Relaxed structures: InSe on BiTeBr

In the stack, the two sheets are strained by up to about 3% to share a cell.

The stack (Bi12Br12In26Se26Te12), relaxed in r2SCAN+rVV10:
88
Lattice="14.6465 0 0 7.3232 12.6842 0 0 0 26.3647" pbc="T T F"
Te 4.883 0.002 6.972
Te 12.203 -0.001 6.972
Te 8.542 2.114 6.971
Te 15.866 2.115 6.972
Te 4.883 4.23 6.972
Te 12.204 4.227 6.972
Te 8.546 6.34 6.971
Te 15.867 6.342 6.974
Te 4.882 8.455 6.973
Te 12.207 8.455 6.973
Te 8.544 10.57 6.971
Te 15.866 10.57 6.973
Bi 0 0.001 8.741
Bi 3.664 2.114 8.747
Bi 14.648 4.23 8.75
Bi 7.321 8.455 8.746
Bi 10.986 10.568 8.744
Bi 18.306 10.571 8.748
Bi 7.324 -0.001 8.752
Bi 10.985 2.116 8.75
Bi 7.323 4.228 8.752
Bi 3.661 6.342 8.752
Bi 10.984 6.341 8.751
Bi 14.647 8.455 8.752
Br 2.439 0.011 10.581
Br 6.099 2.123 10.618
Br 13.411 2.109 10.598
Br 9.765 4.225 10.622
Br 17.076 4.233 10.613
Br 6.11 6.338 10.616
Br 13.427 6.345 10.621
Br 9.78 8.46 10.598
Br 17.089 8.45 10.62
Br 6.106 10.555 10.586
Br 13.431 10.579 10.613
Br 17.085 12.676 10.616
Se 6.509 0.49 14.041
Se 10.456 1.477 14.043
Se 3.696 3.417 14.046
Se 7.63 4.397 14.037
Se 11.578 5.375 14.038
Se 15.521 6.35 14.037
Se 4.811 7.33 14.043
Se 12.699 9.27 14.047
Se 16.645 10.256 14.04
Se 14.405 2.449 14.06
Se 8.748 8.301 14.06
Se 20.588 11.236 14.07
Se 9.887 12.196 14.075
In 0.31 0.173 15.31
In 4.259 1.148 15.3
In 8.197 2.121 15.292
In 12.141 3.1 15.296
In 16.088 4.079 15.298
In 5.381 5.049 15.294
In 9.324 6.018 15.295
In 13.267 6.999 15.294
In 17.208 7.977 15.294
In 6.501 8.947 15.302
In 10.452 9.921 15.303
In 14.394 10.902 15.296
In 18.331 11.88 15.299
In 0.31 0.17 18.096
In 4.254 1.145 18.093
In 8.196 2.121 18.091
In 12.141 3.099 18.092
In 16.083 4.075 18.092
In 5.378 5.047 18.092
In 9.325 6.024 18.091
In 13.267 7.003 18.091
In 17.209 7.978 18.093
In 6.503 8.95 18.092
In 10.448 9.926 18.092
In 14.392 10.903 18.092
In 18.337 11.877 18.092
Se 6.507 0.496 19.346
Se 10.451 1.471 19.343
Se 14.394 2.448 19.345
Se 3.69 3.422 19.344
Se 7.633 4.397 19.343
Se 11.578 5.375 19.345
Se 15.519 6.35 19.345
Se 4.816 7.324 19.345
Se 8.758 8.3 19.343
Se 12.703 9.277 19.345
Se 16.645 10.253 19.345
Se 20.589 11.227 19.346
Se 9.887 12.204 19.346
